Relaxed structures from a DFT study of these cases:
- an O vacancy with added 2 H near the interface of amorphous Al2O3 on amorphous InGaZnO4
- an O vacancy near the interface of amorphous Al2O3 on amorphous InGaZnO4

They can include metastable forms and reference structures, such as a clean host or a free molecule. Learned potentials proposed many of the starting structures, and made any amorphous part.

A periodic cell (Al52Ga20H2In20O157Zn20, charge +2), relaxed in r2SCAN:
271
Lattice="11 0 0 0 11 0 0 0 25.6374" pbc="T T T"
O 7.575 9.494 0.221
O 0.289 9.924 0.244
Ga 8.294 3.765 0.325
In 2.578 3.95 0.501
O 5.687 7.186 0.635
Zn 6.96 0.272 0.68
Zn 3.567 0.536 0.686
Ga 5.691 5.306 1.082
O 8.962 5.342 1.097
In 3.571 7.511 1.093
In 9.411 9.097 1.057
O 5.849 3.241 1.168
In 10.947 6.15 1.193
O 1.391 7.725 1.152
O 3.839 5.384 1.333
O 3.099 2.201 1.64
O 9.09 2.667 1.605
Zn 10.991 2.899 1.648
O 3.34 9.811 1.6
O 0.425 0.977 1.749
Zn 1.464 9.646 1.856
O 0.928 4.476 2.192
O 5.814 0.286 2.34
O 8.783 10.62 2.446
O 9.629 7.557 2.547
Ga 5.77 2.12 2.558
O 6.386 5.57 2.868
Zn 8.436 5.828 2.952
Ga 10.358 0.314 3.073
O 4.287 7.699 3.103
Ga 2.831 2.022 3.431
Zn 8.826 2.889 3.497
O 0.379 9.736 3.503
In 4.264 9.882 3.492
O 1.016 6.718 3.727
O 7.137 2.095 3.808
O 4.579 2.692 3.882
Zn 4.961 4.704 3.957
Ga 1.324 4.875 3.981
Ga 10.708 7.995 3.994
In 7.359 10.919 4.106
O 2.902 0.364 4.172
O 9.334 4.555 4.258
Zn 2.838 7.131 4.257
In 6.017 7.325 4.305
O 1.632 3.008 4.364
O 10.086 1.472 4.476
O 6.006 9.395 4.487
O 3.189 5.205 4.58
O 7.92 6.911 5.001
Zn 1.585 10.2 5.027
O 2.934 8.835 5.136
Ga 5.718 2.422 5.471
O 6.146 4.237 5.518
O 8.74 10.035 5.457
Zn 0.102 2.945 5.635
O 10.652 8.135 5.805
O 6.611 0.907 5.935
O 0.828 4.885 5.907
In 8.23 4.998 5.94
O 5.087 6.829 6.165
In 9.747 0.525 6.438
In 2.78 4.027 6.369
O 4.138 2.306 6.566
In 8.644 8.232 6.595
Zn 0.259 6.508 6.727
O 0.8 10.737 6.73
In 3.846 8.269 6.926
O 9.724 2.596 7.027
Zn 2.725 0.91 7.061
O 1.484 2.489 7.148
O 4.15 10.385 7.312
Zn 5.617 5.362 7.384
O 9.368 6.295 7.383
O 1.73 7.641 7.612
In 6.323 10.805 7.633
O 7.392 4.409 7.777
Ga 0.782 9.243 7.844
O 7.037 8.823 7.85
O 3.978 4.476 8.038
O 8.411 0.393 8.107
In 8.056 2.525 8.451
Ga 4.387 2.675 8.508
O 6.051 1.823 8.616
O 10.093 9.022 8.616
In 0.229 3.018 8.747
Zn 8.499 5.497 8.997
O 4.172 8.301 9.033
O 3.279 1.16 9.114
Ga 3.832 10.208 9.201
O 5.93 6.04 9.342
O 1.921 9.75 9.31
O 9.405 3.79 9.593
Zn 2.269 7.6 9.58
In 6.263 8.088 9.641
O 10.864 1.174 9.686
O 5.604 10.367 9.928
In 9.308 10.869 9.926
O 1.686 3.847 9.964
Zn 1.576 0.482 10.089
Ga 9.981 7.858 10.114
O 8.323 7.002 10.25
O 4.563 3.319 10.371
Ga 4.7 5.186 10.391
O 0.512 6.93 10.388
Zn 6.07 1.332 10.534
O 8.031 1.463 10.582
O 3.222 6.356 10.758
Ga 2.864 2.917 11.112
O 9.736 9.341 11.273
In 1.287 5.328 11.541
In 9.234 2.834 11.568
O 2.156 1.335 11.696
O 3.38 9.258 11.797
Zn 7.52 6.159 11.942
O 5.898 8.338 11.939
Ga 4.211 7.401 12.013
O 5.403 5.767 12.128
Zn 5.074 10.217 12.078
O 10.891 3.821 12.158
O 5.253 1.116 12.253
O 7.983 4.359 12.42
O 2.837 4.149 12.454
O 10.119 1.206 12.826
Ga 9.804 8.864 13.044
Ga 0.968 1.249 13.073
O 8.341 7.635 13.195
Ga 2.312 9.109 13.305
O 0.567 8.237 13.383
Zn 4.262 4.783 13.496
O 3.242 7.314 13.542
Ga 5.944 1.8 13.739
O 0.824 5.529 13.728
Ga 6.732 8.357 13.705
Al 0.095 3.973 13.891
O 1.521 10.728 13.934
O 6.418 10.132 13.986
O 7.696 2.218 14.055
Al 7.955 4.015 14.128
O 1.029 2.565 14.342
O 5.291 3.354 14.441
O 9.527 9.925 14.501
Al 0.694 6.966 14.626
In 9.374 1.048 14.806
O 9.581 3.865 14.837
O 7.441 5.504 15.007
O 3.155 9.239 15.088
O 5.784 7.627 15.216
H 5.405 1.083 15.279
Al 3.653 7.511 15.335
O 4.161 5.69 15.369
O 10.21 7.204 15.536
Al 6.369 10.745 15.606
Al 1.974 10.412 15.667
O 1.975 6.831 15.804
O 2.976 3.476 15.866
Al 5.868 5.859 15.878
Al 9.87 8.96 15.943
Al 8.64 6.492 16.038
Al 1.4 2.529 16.116
Al 4.658 3.229 16.125
Al 2.364 5.112 16.138
O 7.914 0.262 16.235
O 2.288 1.002 16.306
O 8.239 8.295 16.299
O 0.677 4.276 16.396
O 0.459 9.661 16.374
O 10.566 1.882 16.461
Al 9.902 3.61 16.694
O 5.816 4.318 16.848
O 5.568 9.747 16.787
Al 6.618 8.283 16.984
O 8.085 2.8 17.193
O 8.958 5.146 17.169
O 4.01 7.655 17.298
O 6.793 6.508 17.354
Al 7.366 4.325 17.647
O 2.709 10.108 17.645
Al 7.939 1.155 17.767
O 4.468 2.349 17.818
Al 4.21 9.307 17.841
O 2.608 5.214 17.901
Al 2.475 0.92 18.138
O 1.578 2.538 18.109
Al 0.947 9.539 18.097
H 3.823 3.002 18.154
Al 2.786 6.886 18.371
O 10.3 3.492 18.548
O 6.472 0.574 18.57
Al 1.143 4.324 18.565
O 1.408 7.935 18.587
O 10.218 9.085 18.637
Al 10.882 1.798 18.723
O 6.846 8.568 18.739
O 0.881 0.189 18.844
O 9.339 0.803 18.776
O 0.121 5.752 18.875
Al 7.261 6.833 19.18
O 7.523 4.763 19.341
Al 9.486 5.051 19.282
Al 10.729 7.431 19.319
Al 5.229 1.562 19.433
O 8.983 6.841 19.393
O 3.506 0.903 19.637
O 4.579 9.351 19.615
Al 9.468 10.287 19.696
Al 6.39 9.979 19.826
O 3.49 6.758 19.979
O 1.877 4.256 20.316
O 5.978 6.415 20.332
O 6.05 2.827 20.439
O 0.472 1.9 20.482
O 7.982 10.252 20.55
Al 0.931 0.187 20.795
O 5.587 0.392 20.848
Al 6.18 4.65 20.798
Al 4.855 7.769 20.783
O 2.116 9.842 20.842
Al 3.808 10.542 20.9
O 9.823 4.704 20.988
O 0.162 7.48 21.032
Al 2.958 5.473 21.06
O 10.429 10.352 21.129
Al 1.31 3.036 21.477
O 6.213 8.805 21.451
O 4.397 4.563 21.6
Al 6.629 1.676 21.842
Al 1.704 8.195 21.805
Al 0.101 5.793 21.872
O 3.615 8.278 22.023
O 1.872 6.284 22.186
Al 7.593 9.638 22.171
O 8.289 2.355 22.269
O 7.21 4.88 22.302
O 2.718 2.439 22.443
Al 8.887 4.217 22.423
O 0.987 0.469 22.582
O 0.498 4.003 22.672
O 3.89 10.973 22.722
Al 4.149 3.379 22.905
Al 10.598 10.239 22.932
O 6.969 0.119 23.011
O 9.057 9.084 23.019
O 5.627 2.431 23.117
O 9.799 5.951 23.114
Al 2.481 0.862 23.311
O 0.782 8.866 23.29
O 5.031 6.445 23.538
Al 4.144 7.907 23.648
Al 6.581 5.771 23.714
Al 9.276 7.465 23.792
Al 5.343 10.839 23.753
Al 8.732 1.753 23.898
O 9.998 0.539 24.22
O 9.336 3.559 24.217
O 7.575 7.176 24.204
O 5.359 9.13 24.248
Al 0.12 3.953 24.359
O 4.049 3.485 24.669
O 2.832 8.04 24.779
O 2.171 0.54 24.971
Al 5.716 2.667 25.015
Al 1.052 8.396 25.033
O 6.691 4.614 25.09
O 5.2 0.831 25.226
O 7.508 1.973 25.183
O 1.001 5.173 25.239
O 10.271 7.676 25.247
Al 6.558 8.238 25.212
O 0.61 2.587 25.355
Al 0.466 0.754 25.518

A periodic cell (Al52Ga20H2In20O157Zn20, charge +2), relaxed in r2SCAN:
271
Lattice="11 0 0 0 11 0 0 0 25.6374" pbc="T T T"
O 7.57 9.481 0.225
O 0.296 9.916 0.222
Ga 8.289 3.75 0.299
In 2.589 3.935 0.457
O 5.673 7.167 0.593
Zn 6.946 0.263 0.654
Zn 3.583 0.53 0.669
O 5.881 3.234 1.135
Ga 5.697 5.292 1.054
O 8.954 5.328 1.078
In 3.574 7.499 1.082
O 1.397 7.714 1.146
In 9.413 9.094 1.058
In 10.947 6.136 1.185
O 3.842 5.365 1.311
O 3.123 2.203 1.624
O 9.091 2.659 1.588
Zn 10.995 2.898 1.619
O 3.345 9.812 1.592
O 0.435 0.976 1.726
Zn 1.468 9.643 1.837
O 0.923 4.475 2.189
O 5.817 0.298 2.322
Ga 5.778 2.131 2.539
O 9.634 7.546 2.548
O 8.799 10.614 2.456
O 6.394 5.581 2.845
Zn 8.437 5.816 2.934
Ga 10.375 0.325 3.065
O 4.308 7.706 3.091
Ga 2.851 2.04 3.418
Zn 8.841 2.898 3.483
O 0.391 9.739 3.49
In 4.274 9.896 3.478
O 1.038 6.728 3.727
O 7.143 2.108 3.796
O 4.599 2.714 3.872
Zn 4.981 4.724 3.943
Ga 1.341 4.886 3.973
Ga 10.72 7.996 3.985
In 7.378 10.938 4.11
O 2.922 0.387 4.174
O 9.335 4.565 4.256
Zn 2.86 7.146 4.253
In 6.033 7.346 4.305
O 1.653 3.023 4.358
O 10.098 1.484 4.471
O 6.017 9.421 4.477
O 3.21 5.219 4.574
O 7.923 6.929 5.023
Zn 1.591 10.219 5.014
O 2.948 8.858 5.121
Ga 5.757 2.456 5.458
O 6.172 4.274 5.517
O 8.742 10.066 5.483
Zn 0.124 2.957 5.625
O 10.658 8.149 5.795
O 0.851 4.906 5.911
O 6.679 0.966 5.956
In 8.259 5.016 5.956
O 5.083 6.856 6.16
In 2.813 4.056 6.368
In 9.747 0.558 6.46
O 4.192 2.343 6.575
In 8.659 8.257 6.602
Zn 0.287 6.538 6.731
O 0.804 10.769 6.709
In 3.849 8.303 6.917
Zn 2.767 0.951 7.027
O 9.744 2.633 7.034
O 1.521 2.514 7.134
O 4.192 10.433 7.279
Zn 5.634 5.39 7.372
O 9.388 6.325 7.398
O 1.742 7.693 7.617
In 6.375 10.864 7.647
O 7.413 4.434 7.802
O 7.044 8.872 7.843
Ga 0.784 9.291 7.841
O 4 4.499 8.055
O 8.452 0.433 8.167
In 8.084 2.564 8.507
Ga 4.435 2.706 8.529
O 10.108 9.072 8.634
O 6.079 1.834 8.694
In 0.251 3.035 8.721
Zn 8.515 5.545 9.019
O 4.184 8.359 9.022
O 3.314 1.206 9.115
Ga 3.856 10.272 9.148
O 5.936 6.106 9.309
O 1.949 9.819 9.277
O 9.468 3.849 9.611
Zn 2.282 7.729 9.618
In 6.264 8.143 9.626
O 10.93 1.193 9.657
O 1.683 3.826 10.003
O 5.592 10.387 9.977
In 9.351 10.955 10.022
Zn 1.631 0.531 10.116
Ga 9.981 7.919 10.127
O 8.312 7.07 10.266
O 4.599 3.382 10.399
Ga 4.727 5.261 10.387
O 0.531 7.01 10.395
O 8.082 1.573 10.61
Zn 6.134 1.378 10.655
O 3.221 6.408 10.748
Ga 2.915 2.958 11.138
O 9.739 9.37 11.326
In 1.358 5.385 11.46
In 9.278 2.986 11.623
O 2.244 1.362 11.737
O 3.208 9.245 11.773
Zn 7.527 6.22 11.999
Zn 4.816 10.316 11.986
O 5.411 5.914 12.089
Ga 4.162 7.441 12.087
O 5.739 8.552 12.197
O 10.819 4.237 12.26
O 5.329 1.084 12.388
O 7.984 4.427 12.418
O 2.849 4.211 12.47
O 10.188 1.306 12.716
Ga 1.011 1.277 13.083
Ga 9.749 8.826 13.094
O 8.222 7.702 13.236
Ga 2.212 9.087 13.336
O 0.485 8.14 13.436
Zn 4.357 4.704 13.486
O 3.121 7.338 13.575
Ga 5.964 1.843 13.917
Ga 6.619 8.404 13.851
O 1.425 10.716 13.942
O 7.792 2.119 13.987
Al 0.02 4.068 13.977
O 5.836 3.67 14.122
Al 7.708 3.987 14.115
O 1.075 5.425 14.276
O 0.907 2.593 14.353
O 9.427 9.961 14.5
O 6.722 10.164 14.517
H 7.708 10.235 14.497
In 9.452 1.134 14.777
O 9.475 3.938 14.837
Al 0.655 7.033 14.825
O 7.384 5.532 15.079
O 3.099 9.258 15.095
O 4.041 5.692 15.298
O 5.652 7.606 15.267
H 5.418 1.202 15.356
Al 3.617 7.534 15.375
O 10.123 7.29 15.613
Al 1.927 10.432 15.698
O 2.901 3.467 15.81
Al 2.173 5.109 15.805
Al 5.744 5.734 15.832
O 1.949 6.931 16.033
Al 1.323 2.512 16.142
Al 8.56 6.526 16.086
Al 9.729 9.064 16.055
Al 6.372 0.074 16.285
O 2.207 1.007 16.326
O 8.103 8.308 16.329
O 8.143 0.266 16.37
O 0.397 9.69 16.374
O 10.494 1.913 16.462
O 0.606 4.265 16.53
Al 9.81 3.652 16.69
O 5.466 9.728 16.9
O 5.59 4.298 16.975
Al 6.449 8.21 16.976
O 8.062 2.948 17.083
Al 3.955 3.693 17.185
O 8.949 5.216 17.223
O 6.73 6.421 17.349
O 4.018 7.627 17.323
Al 7.258 4.428 17.603
O 2.675 10.134 17.675
Al 8.052 1.352 17.764
O 2.737 5.052 17.778
Al 4.12 9.264 17.927
O 6.352 0.912 18.026
O 4.075 2.234 18.091
O 1.468 2.515 18.134
Al 0.93 9.572 18.102
Al 2.584 1.042 18.185
Al 2.691 6.811 18.235
Al 1.081 4.285 18.476
O 10.217 3.482 18.572
O 1.375 7.94 18.57
O 10.17 9.1 18.588
O 6.726 8.461 18.743
Al 10.86 1.813 18.807
O 0.15 5.754 18.849
O 0.818 0.192 18.882
O 9.266 0.89 18.926
Al 9.462 5.051 19.234
Al 7.228 6.764 19.177
O 7.481 4.759 19.327
Al 10.697 7.431 19.285
Al 5.151 1.537 19.353
O 8.958 6.835 19.363
O 4.519 9.232 19.695
Al 9.452 10.288 19.691
O 3.439 0.707 19.824
O 3.416 6.686 19.897
Al 6.341 9.707 19.981
O 1.842 4.218 20.256
O 5.931 6.36 20.331
O 6.007 2.809 20.395
O 0.429 1.886 20.546
O 7.997 9.955 20.507
O 5.86 0.364 20.578
Al 0.899 0.161 20.777
Al 6.146 4.603 20.772
Al 4.772 7.641 20.79
O 1.937 9.682 20.805
Al 3.612 10.286 20.934
O 9.777 4.712 20.96
Al 2.905 5.421 21
O 0.065 7.447 21.019
O 10.361 10.395 21.156
Al 1.313 3.03 21.461
O 6.158 8.711 21.533
O 4.355 4.543 21.578
Al 6.65 1.641 21.73
Al 0.048 5.764 21.836
Al 1.6 8.121 21.784
O 3.557 8.297 21.993
O 1.829 6.259 22.126
O 8.288 2.338 22.229
Al 7.611 9.55 22.188
O 7.179 4.85 22.28
O 2.7 2.428 22.448
Al 8.858 4.192 22.392
O 1.042 0.371 22.569
O 0.485 4.001 22.642
O 3.927 10.942 22.639
O 6.978 0.072 22.934
Al 4.157 3.337 22.861
Al 10.599 10.21 22.931
O 5.62 2.351 23.052
O 9.787 5.915 23.126
O 9.065 9.055 23.062
Al 2.515 0.839 23.276
O 0.742 8.798 23.291
O 5.02 6.474 23.451
Al 4.134 7.932 23.622
Al 6.558 5.772 23.674
Al 5.366 10.843 23.702
Al 9.28 7.431 23.81
Al 8.742 1.74 23.858
O 10.019 0.539 24.192
O 9.332 3.534 24.194
O 7.561 7.168 24.182
O 5.351 9.141 24.239
Al 0.113 3.956 24.329
O 4.079 3.473 24.629
O 2.832 8.036 24.767
O 2.199 0.539 24.944
Al 5.732 2.651 24.968
O 6.683 4.608 25.047
Al 1.049 8.372 25.03
O 7.512 1.952 25.143
O 5.206 0.819 25.188
O 1.003 5.166 25.223
Al 6.551 8.236 25.194
O 0.626 2.589 25.33
O 10.263 7.652 25.272
Al 0.486 0.75 25.488

A periodic cell (Al52Ga20H2In20O157Zn20, charge +2), relaxed in r2SCAN:
271
Lattice="11 0 0 0 11 0 0 0 25.6374" pbc="T T T"
O 7.542 9.489 0.228
O 0.252 9.92 0.229
Ga 8.264 3.748 0.308
In 2.547 3.963 0.494
Zn 6.898 0.263 0.637
O 5.673 7.191 0.647
Zn 3.512 0.552 0.667
Ga 5.669 5.309 1.08
O 8.948 5.322 1.086
In 3.555 7.52 1.062
O 1.369 7.72 1.126
In 9.383 9.089 1.057
O 5.825 3.228 1.169
In 10.925 6.143 1.162
O 3.815 5.395 1.325
O 3.07 2.214 1.635
O 9.052 2.656 1.605
Zn 10.959 2.904 1.626
O 3.331 9.811 1.574
O 0.392 0.979 1.732
Zn 1.451 9.646 1.82
O 0.912 4.476 2.19
O 5.824 0.277 2.344
O 9.642 7.537 2.544
O 8.801 10.575 2.503
Ga 5.796 2.111 2.564
O 6.392 5.568 2.866
Zn 8.444 5.806 2.941
Ga 10.375 0.305 3.085
O 4.308 7.715 3.089
Ga 2.855 2.031 3.429
In 4.296 9.893 3.449
Zn 8.84 2.875 3.505
O 0.415 9.735 3.501
O 1.057 6.727 3.731
O 7.151 2.072 3.83
O 4.606 2.688 3.892
Zn 5.005 4.689 3.975
Ga 1.364 4.885 3.97
Ga 10.734 7.993 3.975
O 2.936 0.366 4.147
In 7.382 10.903 4.141
O 9.342 4.544 4.261
Zn 2.869 7.155 4.255
In 6.028 7.324 4.309
O 1.675 3.024 4.383
O 10.119 1.467 4.496
O 6.007 9.397 4.514
O 3.237 5.227 4.578
O 7.932 6.92 5.009
Zn 1.628 10.209 5.016
O 2.989 8.853 5.147
Ga 5.761 2.412 5.485
O 6.189 4.228 5.537
O 8.747 10.042 5.525
Zn 0.136 2.972 5.65
O 10.68 8.152 5.786
O 0.879 4.902 5.906
In 8.239 5.004 5.941
O 6.661 0.908 5.983
O 5.177 6.85 6.234
In 2.842 4.041 6.358
In 9.801 0.529 6.464
O 4.196 2.318 6.596
In 8.679 8.22 6.607
Zn 0.319 6.544 6.689
O 0.884 10.769 6.733
In 3.937 8.328 6.915
Zn 2.789 0.952 7.113
O 9.775 2.606 7.061
O 1.543 2.525 7.177
O 9.423 6.289 7.353
O 4.22 10.433 7.373
Zn 5.666 5.401 7.495
O 1.808 7.675 7.61
In 6.411 10.814 7.696
O 7.437 4.426 7.816
Ga 0.913 9.301 7.873
O 4.017 4.5 8.039
O 7.142 8.822 7.98
O 8.482 0.408 8.147
In 8.105 2.533 8.504
Ga 4.473 2.742 8.543
O 10.238 9.076 8.648
O 6.103 1.845 8.685
In 0.278 3.001 8.763
Zn 8.584 5.502 8.986
O 4.244 8.31 9.037
O 3.361 1.265 9.205
O 2.034 9.815 9.335
Ga 3.909 10.246 9.252
O 6.108 6.045 9.529
Zn 2.462 7.526 9.527
O 10.948 1.153 9.685
O 9.481 3.761 9.666
In 6.284 8.114 9.753
O 5.658 10.373 9.989
In 9.372 10.887 9.976
O 1.648 3.807 10.114
Ga 10.238 7.924 10.116
Zn 1.655 0.509 10.155
O 8.76 6.866 10.318
O 4.678 3.412 10.47
O 0.787 7.041 10.474
Zn 6.113 1.337 10.62
O 8.074 1.459 10.608
Ga 4.994 5.232 10.719
O 3.405 6.321 10.82
Ga 2.975 2.912 11.126
O 9.806 9.344 11.316
In 9.239 2.861 11.644
In 1.447 5.375 11.57
O 2.22 1.365 11.763
O 3.403 9.316 11.896
Zn 8.922 5.868 11.989
O 5.906 8.3 11.954
Ga 4.117 7.499 12.106
Zn 5.195 10.179 12.217
O 5.226 1.107 12.303
O 10.566 4.585 12.315
O 7.888 4.308 12.353
O 2.841 4.118 12.518
O 5.367 5.92 12.541
O 10.175 1.303 12.735
Ga 1.002 1.304 13.105
Ga 9.755 8.793 13.069
O 8.448 7.417 13.167
Ga 2.227 9.14 13.336
Ga 6.601 7.157 13.44
O 0.49 8.168 13.458
O 3.042 7.336 13.574
Zn 4.207 4.603 13.696
Ga 5.901 1.838 13.803
O 7.736 2.082 13.915
H 7.412 9.918 13.874
O 1.386 10.733 13.947
Al 10.914 4.156 14.026
O 6.487 10.183 14
Al 7.614 3.953 14.074
O 5.785 3.618 14.192
O 0.854 2.692 14.282
O 1.068 5.45 14.277
O 9.366 9.901 14.47
In 9.328 1.039 14.755
O 9.344 3.956 14.833
Al 0.657 7.062 14.838
O 7.278 5.633 14.919
O 5.621 7.545 15.121
O 3.083 9.278 15.087
H 5.307 1.124 15.216
Al 3.611 7.549 15.341
O 3.972 5.688 15.371
O 10.106 7.22 15.633
Al 6.291 10.805 15.641
Al 1.895 10.435 15.701
O 2.852 3.473 15.795
Al 2.116 5.121 15.845
Al 5.68 5.78 15.903
Al 9.719 8.995 16.008
Al 1.243 2.531 16.086
Al 8.493 6.504 16.078
O 1.927 6.952 16.064
O 7.854 0.245 16.258
O 2.134 1.033 16.284
O 8.091 8.302 16.278
O 0.361 9.665 16.347
O 10.417 1.897 16.354
O 0.511 4.257 16.478
Al 9.695 3.574 16.687
O 5.45 9.751 16.715
Al 6.45 8.258 16.915
O 5.54 4.326 17.007
O 7.906 2.785 17.175
Al 3.904 3.675 17.182
O 8.776 5.112 17.157
O 6.69 6.484 17.305
O 4.024 7.669 17.272
O 2.644 10.159 17.618
Al 7.179 4.285 17.685
Al 7.805 1.144 17.789
O 2.668 5.053 17.758
Al 4.128 9.331 17.835
O 4.109 2.186 18.04
Al 2.518 1.056 18.15
O 1.405 2.531 18.088
Al 0.884 9.57 18.084
Al 2.67 6.85 18.172
O 10.136 3.461 18.539
Al 1.012 4.289 18.467
O 1.334 7.944 18.546
O 6.332 0.555 18.582
O 10.124 9.088 18.571
O 6.704 8.555 18.682
O 0.794 0.195 18.843
O 9.238 0.813 18.764
Al 10.788 1.793 18.785
O 0.052 5.744 18.787
Al 7.165 6.844 19.14
Al 9.385 5.041 19.238
O 8.898 6.833 19.305
Al 10.654 7.426 19.256
O 7.424 4.749 19.352
Al 5.019 1.548 19.484
O 4.481 9.349 19.6
Al 9.407 10.29 19.669
O 3.275 0.832 19.842
O 3.392 6.72 19.826
Al 6.298 9.989 19.799
O 1.793 4.247 20.234
O 5.888 6.401 20.294
O 5.939 2.817 20.439
O 0.382 1.897 20.507
O 7.912 10.214 20.505
Al 4.763 7.753 20.686
Al 0.913 0.171 20.752
Al 6.093 4.643 20.793
O 2.002 9.736 20.835
O 5.498 0.372 20.861
O 9.735 4.721 20.949
Al 3.692 10.446 20.949
Al 2.876 5.474 20.959
O 0.05 7.455 20.979
O 10.372 10.364 21.095
Al 1.268 3.042 21.44
O 6.134 8.784 21.408
O 4.306 4.584 21.578
Al 6.545 1.668 21.818
Al 0.018 5.783 21.827
Al 1.603 8.156 21.757
O 3.566 8.229 21.968
O 1.795 6.276 22.105
Al 7.519 9.617 22.131
O 8.214 2.352 22.242
O 7.137 4.879 22.29
Al 8.816 4.208 22.392
O 2.653 2.458 22.454
O 0.962 0.426 22.553
O 0.434 4.009 22.628
O 3.813 10.925 22.748
Al 4.087 3.403 22.898
Al 10.546 10.227 22.888
O 6.913 0.106 22.989
O 8.991 9.077 22.986
O 5.56 2.434 23.109
O 9.746 5.944 23.098
Al 2.427 0.87 23.299
O 0.697 8.822 23.262
O 4.974 6.42 23.583
Al 4.104 7.895 23.605
Al 6.536 5.766 23.714
Al 5.29 10.824 23.738
Al 9.236 7.468 23.77
Al 8.678 1.741 23.862
O 9.952 0.532 24.186
O 9.283 3.55 24.186
O 7.537 7.169 24.194
O 5.326 9.113 24.225
Al 0.07 3.952 24.321
O 4.01 3.492 24.67
O 2.793 8.05 24.744
O 2.117 0.56 24.963
Al 5.673 2.667 25.003
Al 1.011 8.39 25.004
O 6.659 4.609 25.093
O 5.157 0.822 25.214
O 7.466 1.964 25.164
O 0.967 5.161 25.213
O 10.225 7.67 25.238
Al 6.526 8.234 25.2
O 0.54 2.588 25.334
Al 0.408 0.754 25.495
